Relaxed crystal structures

SrZrO3 (P4/mbm), relaxed in r2SCAN:
{"group": "P4/mbm", "cell": {"a": 5.775, "c": 4.185}, "sites": [["Sr", "2c", 0, 0.5, 0.5], ["Zr", "2a", 0, 0, 0], ["O", "2b", 0, 0, 0.5], ["O", "4g", 0.3059, 0.8059, 0]]}
